Relaxed point defects in NaScS2 (R-3m)

Each is one defect in a periodic cell, named by the atoms that it adds and removes. Nearby atoms may have rearranged, and its site needn't be the most stable one. Unless it was free, the lattice is the bulk crystal's, which may come from another functional.

One S vacancy (Na12S23Sc12, charge +2), relaxed in r2SCAN:
47
Lattice="-7.5216 2.1713 -6.564 -1.8804 -7.5995 -6.564 -9.402 1.0856 6.564" pbc="T T T"
Na -9.405 -5.421 -13.115
Sc -9.398 -3.017 -10.015
S -5.7 -5.464 -8.415
S -11.235 -2.202 -8.426
S -7.581 -2.202 -8.416
Na -3.774 -4.353 -6.584
Na -15.037 -4.318 -6.59
Na -9.393 -1.09 -6.575
Na -11.405 -4.259 -6.471
Na -7.405 -4.272 -6.457
S -11.375 -0.051 -4.785
S -7.516 -6.516 -4.725
S -13.2 -3.261 -4.682
S -9.405 -3.251 -4.725
S -5.611 -3.24 -4.686
S -3.708 -6.538 -4.641
S -16.982 -3.288 -4.628
S -7.516 0.06 -4.647
Sc -9.616 0.961 -3.47
Sc -5.43 0.969 -3.456
Sc -13.112 -5.43 -3.259
Sc -9.375 -5.413 -3.294
Sc -5.637 -5.434 -3.284
Sc -11.314 -2.213 -3.266
Sc -7.525 -2.164 -3.288
Sc -13.218 1.079 -3.265
Sc -15.059 -2.179 -3.244
Sc -3.758 -2.166 -3.247
S -7.508 -4.333 -1.857
S -9.391 -1.021 -1.881
S -5.647 -1.024 -1.863
S -11.224 2.147 -1.883
S -11.27 -4.341 -1.841
S -13.169 -1.093 -1.848
S -1.869 -1.08 -1.84
S -15.038 2.18 -1.836
Na -11.251 0.017 -0.065
Na -9.381 -3.26 -0.024
Na -5.68 -3.272 -0.03
Na -15.049 -0.02 -0.021
Na -3.757 0.011 -0.008
Na -7.513 -0.142 0.093
S -11.277 -2.083 1.789
S -13.084 1.049 1.786
S -9.38 1.101 1.84
S -7.548 -2.198 1.881
Sc -9.378 -1.037 3.306

One Sc vacancy (Na12S24Sc11, charge -3), relaxed in r2SCAN:
47
Lattice="-7.5216 2.1713 -6.564 -1.8804 -7.5995 -6.564 -9.402 1.0856 6.564" pbc="T T T"
Sc -9.41 -3.252 -9.851
S -9.41 -5.437 -8.412
S -5.665 -5.424 -8.435
S -11.251 -2.174 -8.426
S -7.527 -2.199 -8.436
Na -15.084 -4.319 -6.634
Na -3.793 -4.35 -6.573
Na -13.118 -1.063 -6.56
Na -9.391 -1.068 -6.558
Na -5.655 -1.114 -6.576
Na -11.232 -4.37 -6.488
Na -7.577 -4.375 -6.498
S -7.4 -6.572 -4.779
S -9.39 -3.132 -4.775
S -3.735 -6.53 -4.704
S -16.914 -3.254 -4.722
S -13.167 -3.265 -4.735
S -5.638 -3.259 -4.731
S -11.286 -0.006 -4.685
S -7.516 0.026 -4.704
Sc -13.049 -5.429 -3.293
Sc -5.747 -5.44 -3.28
Sc -11.227 -2.265 -3.286
Sc -7.579 -2.264 -3.282
Sc -15.028 -2.166 -3.274
Sc -3.759 -2.177 -3.286
Sc -9.413 1.073 -3.296
Sc -5.634 1.071 -3.286
Sc -13.213 1.172 -3.286
S -13.154 -1.088 -1.885
S -5.622 -1.067 -1.866
S -11.403 -4.288 -1.795
S -7.383 -4.266 -1.784
S -9.391 -1.088 -1.836
S -1.881 -1.094 -1.84
S -15.05 2.039 -1.794
S -11.275 2.171 -1.832
Na -11.222 -6.482 -0.075
Na -9.409 -3.319 -0.082
Na -11.32 -0.037 -0.011
Na -3.735 -0.006 -0.002
Na -7.513 0.047 0.068
S -7.529 -2.178 1.827
S -9.534 1.002 1.772
S -11.297 -2.202 1.855
S -13.19 1.079 1.854
Sc -9.339 -0.996 3.273

One Sc vacancy (Na12S24Sc11, charge -2, atomic moments summing to 0.6 μB), relaxed in r2SCAN:
47
Lattice="-7.5216 2.1713 -6.564 -1.8804 -7.5995 -6.564 -9.402 1.0856 6.564" pbc="T T T"
Sc -9.408 -3.253 -9.85
S -9.406 -5.435 -8.411
S -5.651 -5.422 -8.433
S -11.245 -2.175 -8.42
S -7.519 -2.19 -8.434
Na -15.077 -4.318 -6.631
Na -3.796 -4.349 -6.56
Na -13.124 -1.065 -6.559
Na -9.393 -1.055 -6.575
Na -5.65 -1.126 -6.561
Na -11.248 -4.374 -6.502
Na -7.57 -4.369 -6.502
S -7.411 -6.572 -4.756
S -9.397 -3.135 -4.757
S -3.748 -6.531 -4.704
S -16.917 -3.258 -4.722
S -13.164 -3.26 -4.735
S -5.64 -3.261 -4.716
S -11.274 0.002 -4.701
S -7.523 0.012 -4.704
Sc -13.076 -5.448 -3.338
Sc -15.035 -2.17 -3.284
Sc -11.239 -2.245 -3.286
Sc -3.759 -2.177 -3.286
Sc -9.406 1.076 -3.285
Sc -5.634 1.073 -3.286
Sc -13.202 1.151 -3.286
Sc -5.722 -5.418 -3.235
Sc -7.549 -2.252 -3.239
S -13.166 -1.095 -1.87
S -5.618 -1.061 -1.859
S -1.881 -1.09 -1.856
S -11.391 -4.29 -1.816
S -7.397 -4.275 -1.782
S -9.397 -1.089 -1.836
S -15.044 2.04 -1.814
S -11.278 2.167 -1.835
Na -11.232 -6.491 -0.072
Na -9.397 -3.309 -0.067
Na -11.315 -0.029 -0.012
Na -3.73 -0.003 -0.013
Na -7.521 0.037 0.056
S -11.3 -2.206 1.849
S -7.523 -2.178 1.828
S -9.519 1.01 1.773
S -13.196 1.08 1.849
Sc -9.37 -1.011 3.23

One interstitial S atom (Na12S25Sc12, charge -2), loosely relaxed in r2SCAN:
49
Lattice="-7.5216 2.1713 -6.564 -1.8804 -7.5995 -6.564 -9.402 1.0856 6.564" pbc="T T T"
Na -9.381 -5.419 -13.074
Sc -9.409 -3.318 -9.656
S -5.625 -5.419 -8.361
S -7.504 -2.169 -8.36
S -11.282 -2.145 -8.353
S -9.502 -5.485 -8.276
Na -3.772 -4.385 -6.572
Na -5.692 -1.078 -6.568
Na -15.073 -4.327 -6.54
Na -11.31 -4.296 -6.536
Na -7.516 -4.347 -6.516
Na -13.125 -1.065 -6.537
Na -9.394 -1.064 -6.538
S -3.769 -6.574 -4.656
S -7.444 -6.489 -4.675
S -13.18 -3.276 -4.731
S -9.341 -3.201 -4.678
S -5.616 -3.243 -4.727
S -11.306 -0.015 -4.683
S -7.58 0.023 -4.657
S -16.952 -3.275 -4.621
Sc -13.155 -5.55 -3.425
Sc -3.643 -2.102 -3.413
Sc -5.586 -5.393 -3.271
Sc -15.107 -2.209 -3.272
Sc -11.28 -2.23 -3.31
Sc -7.462 -2.141 -3.272
Sc -13.213 1.116 -3.312
Sc -9.406 1.083 -3.275
Sc -9.316 -5.378 -3.122
Sc -5.699 1.111 -3.092
S -13.223 -1.12 -1.917
S -9.369 -1.147 -1.868
S -11.318 2.229 -1.87
S -11.285 -4.326 -1.825
S -7.416 -4.281 -1.786
S -5.616 -1.1 -1.788
S -15.028 2.158 -1.824
S -1.862 -1.071 -1.71
Na -11.313 -0.016 -0.649
Na -9.406 -3.289 0.028
Na -7.494 -0.045 0.025
Na -3.739 0 0.037
S -7.546 -2.175 1.833
S -11.27 0.006 1.762
S -11.306 -2.648 1.889
S -13.589 1.303 1.888
S -8.963 1.337 1.884
Sc -9.506 -1.018 3.141

One interstitial Sc atom (Na12S24Sc13, charge +3), loosely relaxed in r2SCAN:
49
Lattice="-7.5216 2.1713 -6.564 -1.8804 -7.5995 -6.564 -9.402 1.0856 6.564" pbc="T T T"
Sc -9.432 -3.343 -9.811
S -5.677 -5.48 -8.482
S -7.584 -2.179 -8.481
S -9.441 -5.448 -8.391
S -11.278 -2.202 -8.375
Na -3.786 -4.956 -6.72
Na -6.185 -0.801 -6.722
Na -7.541 -4.353 -6.613
Na -15.042 -4.298 -6.578
Na -18.766 -4.321 -6.54
Na -11.26 -4.287 -6.521
Na -13.205 -1.115 -6.514
Na -9.453 -1.095 -6.517
S -5.577 -3.213 -4.762
S -3.772 -6.566 -4.671
S -7.487 -6.484 -4.72
S -16.957 -3.275 -4.716
S -13.169 -3.258 -4.681
S -9.361 -3.242 -4.722
S -11.325 -0.025 -4.681
S -7.57 0.018 -4.671
Sc -13.085 -5.391 -3.277
Sc -9.337 -5.39 -3.288
Sc -15.118 -2.214 -3.316
Sc -11.23 -2.202 -3.318
Sc -7.562 -2.141 -3.251
Sc -13.163 1.144 -3.317
Sc -9.448 1.058 -3.276
Sc -5.634 -5.477 -3.25
Sc -5.731 1.104 -3.246
Sc -3.743 -2.16 -2.91
S -11.234 -4.341 -1.871
S -7.473 -4.314 -1.877
S -9.384 -1.12 -1.851
S -15.015 2.213 -1.87
S -13.182 -1.1 -1.801
S -5.666 -1.069 -1.81
S -1.825 -1.056 -1.797
S -11.303 2.202 -1.849
Na -10.737 0.309 -0.121
Na -9.366 -3.275 -0.017
Na -7.458 -0.001 0.04
Na -3.797 -0.04 0.048
Sc -13.152 -1.08 0.632
S -11.333 -2.138 1.807
S -13.162 1.021 1.811
S -7.526 -2.175 1.88
S -9.339 1.12 1.895
Sc -9.329 -1.037 3.289

One interstitial Sc atom (Na12S24Sc13, charge +2, atomic moments summing to 0.7 μB), loosely relaxed in r2SCAN:
49
Lattice="-7.5216 2.1713 -6.564 -1.8804 -7.5995 -6.564 -9.402 1.0856 6.564" pbc="T T T"
Sc -9.434 -3.314 -9.818
S -5.678 -5.468 -8.467
S -7.573 -2.183 -8.466
S -9.438 -5.447 -8.396
S -11.286 -2.21 -8.358
Na -3.785 -4.947 -6.715
Na -6.178 -0.804 -6.714
Na -7.548 -4.355 -6.608
Na -15.045 -4.295 -6.574
Na -18.767 -4.319 -6.538
Na -11.255 -4.285 -6.523
Na -13.186 -1.11 -6.528
Na -9.471 -1.09 -6.529
S -5.616 -3.238 -4.769
S -3.773 -6.565 -4.675
S -7.484 -6.489 -4.713
S -16.952 -3.272 -4.71
S -13.167 -3.256 -4.682
S -9.365 -3.237 -4.713
S -11.318 -0.019 -4.684
S -7.573 0.018 -4.675
Sc -13.104 -5.408 -3.278
Sc -9.34 -5.393 -3.289
Sc -15.111 -2.211 -3.31
Sc -11.246 -2.197 -3.307
Sc -13.17 1.131 -3.307
Sc -9.44 1.066 -3.272
Sc -5.709 1.086 -3.252
Sc -5.623 -5.457 -3.247
Sc -7.536 -2.141 -3.249
Sc -3.738 -2.161 -3.005
S -11.239 -4.346 -1.87
S -7.484 -4.32 -1.871
S -9.382 -1.117 -1.854
S -15.023 2.211 -1.868
S -11.302 2.202 -1.852
S -13.174 -1.092 -1.793
S -5.675 -1.072 -1.793
S -1.814 -1.05 -1.796
Na -10.747 0.304 -0.126
Na -9.363 -3.28 -0.013
Na -3.797 -0.055 0.035
Na -7.452 -0.002 0.038
Sc -13.156 -1.08 0.668
S -11.304 -2.164 1.81
S -13.167 1.065 1.81
S -7.522 -2.178 1.879
S -9.341 1.119 1.885
Sc -9.354 -1.046 3.286

S in place of one Na atom (Na11S25Sc12, charge +1), relaxed in r2SCAN:
48
Lattice="-7.5216 2.1713 -6.564 -1.8804 -7.5995 -6.564 -9.402 1.0856 6.564" pbc="T T T"
Sc -9.383 -3.246 -9.811
S -5.617 -5.462 -8.453
S -9.384 -5.426 -8.366
S -7.481 -2.165 -8.412
S -11.261 -2.089 -8.376
Na -7.51 -4.35 -6.576
Na -15.148 -4.343 -6.57
Na -11.278 -4.342 -6.566
Na -5.697 -1.01 -6.571
Na -3.817 -4.358 -6.524
Na -9.327 -1.128 -6.522
S -7.455 -6.533 -4.736
S -13.156 -3.26 -4.739
S -5.694 -3.269 -4.708
S -16.942 -3.24 -4.686
S -11.239 0.018 -4.748
S -7.556 -0.016 -4.659
S -9.452 -3.295 -4.64
S -3.792 -6.47 -4.538
Sc -9.286 -5.536 -3.353
Sc -13.24 -5.394 -3.426
Sc -3.908 -2.216 -3.364
Sc -11.311 -2.034 -3.376
Sc -15.057 -2.203 -3.286
Sc -13.116 1.074 -3.274
Sc -5.695 1.101 -3.308
Sc -5.639 -5.44 -3.183
Sc -7.572 -2.165 -3.238
Sc -9.368 1.116 -3.235
S -13.139 -1.122 -1.855
S -5.62 -1.087 -1.85
S -1.662 -1.079 -1.87
S -14.988 2.123 -1.928
S -11.238 -4.564 -1.827
S -7.547 -4.359 -1.829
S -9.464 -1.13 -1.826
S -11.287 2.157 -1.801
S -12.129 -6.08 -0.68
Na -5.635 -3.262 -0.029
Na -11.294 -0.011 0.011
Na -7.511 -0.017 -0.022
Na -3.745 0.048 0.014
Na -9.389 -3.289 0.05
S -7.45 -2.214 1.803
S -13.191 1.07 1.834
S -9.39 1.072 1.84
S -11.294 -2.134 1.909
Sc -9.25 -1.151 3.174

S in place of one Na atom (Na11S25Sc12, charge +3), relaxed in r2SCAN:
48
Lattice="-7.5216 2.1713 -6.564 -1.8804 -7.5995 -6.564 -9.402 1.0856 6.564" pbc="T T T"
Sc -9.262 -3.222 -9.868
S -9.425 -5.413 -8.491
S -11.302 -2.223 -8.543
S -5.642 -5.438 -8.419
S -7.493 -2.173 -8.416
S -2.263 -7.387 -6.777
Na -11.29 -4.366 -6.592
Na -7.601 -4.363 -6.611
Na -9.383 -1.203 -6.56
Na -15.065 -4.367 -6.531
S -3.48 -6.655 -5.222
S -5.756 -3.339 -4.766
S -11.263 0.067 -4.828
S -7.537 -6.484 -4.714
S -13.117 -3.28 -4.669
S -16.877 -3.247 -4.717
S -7.516 -0.044 -4.738
S -9.506 -3.311 -4.616
Sc -3.987 -2.313 -3.429
Sc -11.307 -1.936 -3.445
Sc -9.396 -5.519 -3.284
Sc -13.245 -5.403 -3.326
Sc -15.008 -2.179 -3.277
Sc -7.615 -2.163 -3.275
Sc -9.33 1.029 -3.326
Sc -13.137 1.112 -3.307
Sc -5.65 1.081 -3.308
Sc -5.868 -5.348 -3.133
S -11.208 2.207 -1.973
S -13.106 -1.072 -1.875
S -9.455 -1.078 -1.877
S -5.653 -1.133 -1.899
S -14.986 2.145 -1.851
S -7.612 -4.328 -1.783
S -11.324 -4.639 -1.464
S -1.634 -0.92 -1.468
Na -3.947 0.04 -0.059
Na -5.652 -3.27 -0.034
Na -13.244 -3.111 -0.025
Na -15.05 0.034 -0.018
Na -11.275 0.032 0
Na -7.554 0.012 -0.032
Na -9.384 -3.198 0.098
S -7.482 -2.164 1.843
S -11.28 -2.094 1.946
S -13.132 1.031 1.903
S -9.435 1.087 1.929
Sc -9.271 -1.117 3.266

S in place of one Na atom (Na11S25Sc12, charge -1), relaxed in r2SCAN:
48
Lattice="-7.5216 2.1713 -6.564 -1.8804 -7.5995 -6.564 -9.402 1.0856 6.564" pbc="T T T"
Sc -9.396 -3.309 -9.837
S -9.42 -5.47 -8.365
S -5.66 -5.506 -8.401
S -11.264 -2.199 -8.38
S -7.527 -2.215 -8.388
Na -15.169 -4.35 -6.572
Na -13.151 -1.12 -6.561
Na -5.711 -1.123 -6.558
Na -9.337 -1.046 -6.564
Na -11.281 -4.369 -6.513
Na -7.546 -4.389 -6.523
Na -3.738 -4.426 -6.528
S -11.263 0.047 -4.773
S -13.179 -3.288 -4.722
S -9.395 -3.296 -4.669
S -5.654 -3.309 -4.708
S -7.539 -0.032 -4.66
S -7.564 -6.508 -4.641
S -3.788 -6.531 -4.634
S -16.869 -3.311 -4.573
Sc -13.322 -5.604 -3.424
Sc -11.254 -2.036 -3.407
Sc -3.782 -2.251 -3.265
Sc -7.529 -2.195 -3.281
Sc -5.685 1.04 -3.251
Sc -13.163 1.089 -3.284
Sc -9.378 1.098 -3.273
Sc -5.661 -5.473 -3.245
Sc -15.02 -2.22 -3.229
Sc -9.509 -5.469 -3.007
S -11.641 -4.221 -2.19
S -13.136 -1.104 -1.853
S -1.912 -1.127 -1.91
S -15.002 1.98 -1.866
S -7.487 -4.338 -1.817
S -9.431 -1.121 -1.844
S -5.641 -1.134 -1.82
S -11.284 2.138 -1.81
S -10.697 -5.176 -0.659
Na -11.302 -0.054 -0.011
Na -7.499 -0.018 0.049
Na -3.678 0.009 0.001
Na -9.258 -3.134 0.109
S -13.27 0.995 1.778
S -11.287 -2.227 1.867
S -7.486 -2.218 1.865
S -9.411 1.019 1.869
Sc -9.393 -1.125 3.3

S in place of one Na atom (Na11S25Sc12, charge -3), loosely relaxed in r2SCAN:
48
Lattice="-7.5216 2.1713 -6.564 -1.8804 -7.5995 -6.564 -9.402 1.0856 6.564" pbc="T T T"
Sc -9.405 -3.295 -9.795
S -11.282 -2.173 -8.38
S -9.456 -5.471 -8.337
S -5.66 -5.465 -8.347
S -7.551 -2.18 -8.346
Na -15.199 -4.365 -6.564
Na -9.347 -1.011 -6.568
Na -11.309 -4.362 -6.528
Na -7.561 -4.376 -6.511
Na -3.749 -4.423 -6.522
Na -5.691 -1.084 -6.534
S -13.269 -3.242 -4.856
S -11.263 0.016 -4.816
S -7.545 -6.503 -4.674
S -9.404 -3.293 -4.687
S -5.646 -3.27 -4.732
S -7.531 -0.015 -4.652
S -3.775 -6.524 -4.646
S -16.887 -3.25 -4.407
Sc -11.317 -2.157 -3.418
Sc -13.166 1.045 -3.398
Sc -5.664 -5.456 -3.283
Sc -13.213 -5.393 -3.342
Sc -7.554 -2.19 -3.288
Sc -3.753 -2.186 -3.274
Sc -9.408 1.077 -3.285
Sc -15.029 -2.179 -3.21
Sc -5.668 1.085 -3.224
Sc -9.563 -5.492 -2.849
S -11.636 -4.08 -2.051
S -14.97 1.791 -1.996
S -7.434 -4.299 -1.857
S -13.136 -1.073 -1.867
S -9.428 -1.092 -1.854
S -1.911 -1.093 -1.932
S -5.638 -1.105 -1.823
S -11.305 2.144 -1.849
S -10.228 -5.788 -0.547
Na -9.439 -3.292 0.008
Na -5.643 -3.263 -0.026
Na -11.308 -0.016 0.002
Na -3.675 0.005 0.002
Na -7.523 -0.022 0.056
S -7.558 -2.262 1.748
S -11.305 -2.228 1.844
S -13.237 1.065 1.836
S -9.418 1.071 1.895
Sc -9.391 -1.128 3.269

S in place of one Na atom (Na11S25Sc12, charge +2, atomic moments summing to 0.7 μB), relaxed in r2SCAN:
48
Lattice="-7.5216 2.1713 -6.564 -1.8804 -7.5995 -6.564 -9.402 1.0856 6.564" pbc="T T T"
Sc -9.372 -3.24 -9.84
S -5.608 -5.464 -8.439
S -9.399 -5.418 -8.403
S -7.498 -2.158 -8.417
S -11.288 -2.125 -8.425
Na -11.284 -4.352 -6.573
Na -7.553 -4.354 -6.601
Na -15.122 -4.342 -6.575
Na -3.818 -4.297 -6.533
Na -9.359 -1.165 -6.531
S -5.742 -3.286 -4.754
S -11.25 0.056 -4.794
S -7.503 -6.523 -4.739
S -3.777 -6.468 -4.673
S -13.136 -3.257 -4.708
S -16.928 -3.239 -4.701
S -7.547 -0.011 -4.698
S -9.483 -3.299 -4.627
Sc -13.247 -5.394 -3.431
Sc -3.977 -2.278 -3.412
Sc -11.295 -1.954 -3.425
Sc -9.309 -5.523 -3.336
Sc -15.044 -2.193 -3.273
Sc -7.595 -2.164 -3.254
Sc -13.122 1.084 -3.295
Sc -9.355 1.123 -3.278
Sc -5.686 1.1 -3.308
Sc -5.673 -5.442 -3.224
S -13.116 -1.114 -1.873
S -9.464 -1.1 -1.854
S -5.631 -1.097 -1.88
S -14.973 2.118 -1.913
S -7.559 -4.359 -1.848
S -11.274 2.175 -1.849
S -11.315 -4.647 -1.609
S -1.638 -0.961 -1.643
S -11.715 -6.304 -0.474
Na -5.657 -3.258 -0.049
Na -15.077 0.044 -0.02
Na -11.285 0.006 0.007
Na -7.529 -0.014 -0.038
Na -3.804 0.05 -0.001
Na -9.385 -3.253 0.054
S -7.476 -2.201 1.816
S -11.295 -2.106 1.93
S -13.172 1.049 1.862
S -9.405 1.079 1.885
Sc -9.265 -1.147 3.202

S in place of one Sc atom (Na12S25Sc11, charge -1), relaxed in r2SCAN:
48
Lattice="-7.5216 2.1713 -6.564 -1.8804 -7.5995 -6.564 -9.402 1.0856 6.564" pbc="T T T"
Sc -9.385 -3.248 -9.833
S -9.408 -5.424 -8.415
S -5.689 -5.412 -8.445
S -11.313 -2.201 -8.446
S -7.505 -2.116 -8.449
Na -3.894 -4.261 -6.554
Na -9.382 -1.088 -6.613
Na -14.961 -4.412 -6.464
Na -11.252 -4.367 -6.509
Na -7.577 -4.358 -6.522
Na -13.118 -1.074 -6.546
Na -5.637 -1.127 -6.536
S -7.377 -6.582 -4.846
S -3.687 -6.529 -4.753
S -13.177 -3.229 -4.762
S -9.401 -3.156 -4.774
S -11.219 -0.01 -4.777
S -7.498 0.026 -4.752
S -16.922 -3.255 -4.715
S -5.659 -3.259 -4.723
Sc -13.073 1.101 -3.475
Sc -5.623 -5.534 -3.444
Sc -7.612 -2.16 -3.412
Sc -13.119 -5.409 -3.329
Sc -11.251 -2.202 -3.342
Sc -3.797 -2.188 -3.268
Sc -15.04 -2.145 -3.297
Sc -9.366 1.076 -3.305
Sc -5.635 1.088 -3.267
S -9.277 -5.54 -2.055
S -9.385 -1.093 -1.874
S -5.688 -1.134 -1.873
S -1.85 -1.083 -1.88
S -13.193 -1.002 -1.916
S -11.25 2.153 -1.919
S -7.446 -4.469 -1.825
S -11.587 -4.118 -1.778
S -14.848 2.082 -1.84
Na -3.721 -0.011 -0.078
Na -11.264 -6.44 -0.048
Na -9.478 -3.27 -0.016
Na -11.315 -0.007 -0.041
Na -7.533 0.054 0.046
S -11.325 -2.189 1.841
S -7.535 -2.178 1.774
S -9.523 1.035 1.793
S -13.203 1.063 1.87
Sc -9.439 -1.03 3.139

S in place of one Sc atom (Na12S25Sc11, charge -3), loosely relaxed in r2SCAN:
48
Lattice="-7.5216 2.1713 -6.564 -1.8804 -7.5995 -6.564 -9.402 1.0856 6.564" pbc="T T T"
Sc -9.404 -3.279 -9.828
S -9.389 -5.442 -8.39
S -5.592 -5.446 -8.438
S -11.231 -2.12 -8.424
S -7.519 -2.296 -8.338
Na -11.288 -4.148 -6.686
Na -15.084 -4.295 -6.625
Na -3.838 -4.326 -6.513
Na -5.641 -1.11 -6.511
Na -13.109 -1.028 -6.528
Na -9.38 -0.976 -6.536
Na -7.593 -4.404 -6.433
S -7.33 -6.591 -4.774
S -3.726 -6.519 -4.669
S -16.897 -3.249 -4.701
S -13.153 -3.221 -4.737
S -5.623 -3.23 -4.691
S -9.33 -2.97 -4.749
S -11.27 0.017 -4.651
S -7.476 0.057 -4.676
S -10.549 -5.49 -4.565
Sc -12.82 -5.42 -3.358
Sc -5.736 -5.412 -3.26
Sc -14.992 -2.233 -3.261
Sc -3.711 -2.13 -3.271
Sc -9.384 1.084 -3.27
Sc -5.583 1.09 -3.263
Sc -13.203 1.168 -3.283
Sc -11.207 -2.235 -3.242
Sc -7.532 -2.208 -3.22
S -13.181 -1.092 -1.889
S -7.371 -4.244 -1.759
S -9.372 -1.052 -1.797
S -1.82 -1.07 -1.803
S -5.577 -1.038 -1.829
S -15.036 2.025 -1.751
S -11.263 2.19 -1.814
S -11.411 -4.178 -1.648
Na -11.507 -0.042 -0.191
Na -11.199 -6.434 -0.042
Na -9.373 -3.262 -0.019
Na -3.669 0.009 0
Na -7.474 0.05 0.094
S -9.781 0.391 1.665
S -11.288 -2.237 1.915
S -7.501 -2.212 1.887
S -13.141 1.109 1.866
Sc -9.307 -1.217 3.49

S in place of one Sc atom (Na12S25Sc11, charge -2, atomic moments summing to 0.7 μB), loosely relaxed in r2SCAN:
48
Lattice="-7.5216 2.1713 -6.564 -1.8804 -7.5995 -6.564 -9.402 1.0856 6.564" pbc="T T T"
Sc -9.406 -3.281 -9.838
S -9.391 -5.447 -8.375
S -5.6 -5.445 -8.443
S -7.513 -2.283 -8.363
S -11.232 -2.148 -8.424
Na -15.09 -4.306 -6.647
Na -11.269 -4.231 -6.605
Na -9.382 -0.982 -6.576
Na -7.549 -4.396 -6.46
Na -3.84 -4.318 -6.497
Na -5.648 -1.113 -6.521
S -7.371 -6.588 -4.781
S -13.162 -3.226 -4.755
S -9.36 -3.004 -4.778
S -3.724 -6.516 -4.682
S -16.909 -3.262 -4.711
S -5.625 -3.238 -4.696
S -11.269 0.013 -4.672
S -7.497 0.031 -4.678
S -10.51 -5.372 -4.098
Sc -12.99 -5.369 -3.32
Sc -5.74 -5.424 -3.266
Sc -15.009 -2.217 -3.28
Sc -11.245 -2.175 -3.262
Sc -3.711 -2.156 -3.278
Sc -9.389 1.09 -3.269
Sc -5.6 1.077 -3.282
Sc -13.201 1.169 -3.282
Sc -7.515 -2.219 -3.215
S -13.18 -1.099 -1.884
S -1.821 -1.065 -1.853
S -7.392 -4.256 -1.782
S -9.384 -1.061 -1.811
S -5.569 -1.053 -1.848
S -15.046 2.008 -1.768
S -11.264 2.183 -1.819
S -11.416 -4.18 -1.668
Na -11.215 -6.474 -0.05
Na -11.468 -0.047 -0.137
Na -9.359 -3.273 -0.03
Na -5.589 -3.218 0.008
Na -7.395 -0.043 0.025
Na -3.674 0.005 0.007
S -9.604 0.604 1.654
S -11.261 -2.2 1.888
S -7.505 -2.218 1.869
S -13.142 1.102 1.857
Sc -9.308 -1.217 3.445

Na in place of one S atom (Na13S23Sc12, charge +1), loosely relaxed in r2SCAN:
48
Lattice="-7.5216 2.1713 -6.564 -1.8804 -7.5995 -6.564 -9.402 1.0856 6.564" pbc="T T T"
Sc -9.4 -3.202 -9.965
S -5.675 -5.447 -8.416
S -11.273 -2.205 -8.434
S -7.556 -2.187 -8.416
Na -9.451 -5.439 -7.278
Na -15.077 -4.333 -6.607
Na -9.41 -1.088 -6.614
Na -11.665 -4.121 -6.496
Na -7.169 -4.139 -6.48
S -7.543 -6.504 -4.817
S -3.752 -6.509 -4.761
S -9.407 -3.276 -4.817
S -11.311 -0.016 -4.78
S -7.517 0.006 -4.76
S -16.937 -3.263 -4.721
S -13.237 -3.227 -4.669
S -5.564 -3.211 -4.692
Sc -9.441 1.064 -3.426
Sc -5.599 1.062 -3.398
Sc -13.158 -5.417 -3.297
Sc -9.392 -5.421 -3.349
Sc -5.628 -5.422 -3.329
Sc -11.285 -2.156 -3.31
Sc -7.51 -2.162 -3.33
Sc -3.721 -2.146 -3.283
Sc -13.15 1.079 -3.311
Sc -15.077 -2.187 -3.234
S -11.265 -4.334 -1.907
S -7.521 -4.343 -1.912
S -13.153 -1.077 -1.865
S -9.379 -1.063 -1.905
S -5.664 -1.064 -1.871
S -1.85 -1.065 -1.879
S -15.029 2.182 -1.909
S -11.246 2.185 -1.906
Na -5.658 -3.263 -0.051
Na -11.267 0.019 -0.066
Na -11.269 -6.504 -0.037
Na -13.114 -3.25 -0.038
Na -9.404 -3.291 -0.046
Na -15.021 0.037 -0.04
Na -3.77 0.001 -0.049
Na -7.514 -0.435 0.063
S -11.278 -2.138 1.813
S -13.136 1.077 1.819
S -9.375 1.105 1.752
S -7.534 -2.243 1.894
Sc -9.396 -1.084 3.262

Na in place of one S atom (Na13S23Sc12, charge +3), loosely relaxed in r2SCAN:
48
Lattice="-7.5216 2.1713 -6.564 -1.8804 -7.5995 -6.564 -9.402 1.0856 6.564" pbc="T T T"
Sc -9.403 -2.996 -10.074
S -11.227 -2.219 -8.453
S -5.705 -5.492 -8.426
S -7.607 -2.21 -8.424
Na -9.394 -5.42 -6.574
Na -15.094 -4.317 -6.594
Na -9.391 -1.084 -6.591
Na -11.752 -4.107 -6.533
Na -7.045 -4.103 -6.5
S -7.545 -6.508 -4.803
S -9.406 -3.276 -4.784
S -11.396 -0.064 -4.836
S -3.712 -6.529 -4.687
S -5.541 -3.194 -4.656
S -7.519 0.064 -4.684
S -16.995 -3.299 -4.636
S -13.257 -3.24 -4.648
Sc -9.633 0.961 -3.54
Sc -5.421 0.951 -3.505
Sc -13.112 -5.431 -3.284
Sc -9.374 -5.416 -3.255
Sc -5.63 -5.421 -3.331
Sc -11.333 -2.2 -3.29
Sc -7.514 -2.151 -3.329
Sc -13.214 1.053 -3.288
Sc -15.086 -2.2 -3.215
Sc -3.715 -2.14 -3.238
S -11.267 -4.333 -1.867
S -7.505 -4.327 -1.886
S -13.175 -1.088 -1.853
S -1.842 -1.066 -1.854
S -9.385 -1.012 -1.932
S -5.653 -1.011 -1.882
S -15.029 2.179 -1.864
S -11.231 2.156 -1.938
Na -5.695 -3.286 -0.059
Na -11.242 0.031 -0.109
Na -11.264 -6.502 -0.036
Na -13.123 -3.252 -0.032
Na -9.406 -3.298 -0.042
Na -15.034 0.028 -0.034
Na -3.753 0.008 -0.032
Na -7.528 -0.525 0.071
S -11.26 -2.051 1.758
S -13.053 1.05 1.752
S -9.359 1.112 1.762
S -7.561 -2.267 1.92
Sc -9.384 -1.04 3.287
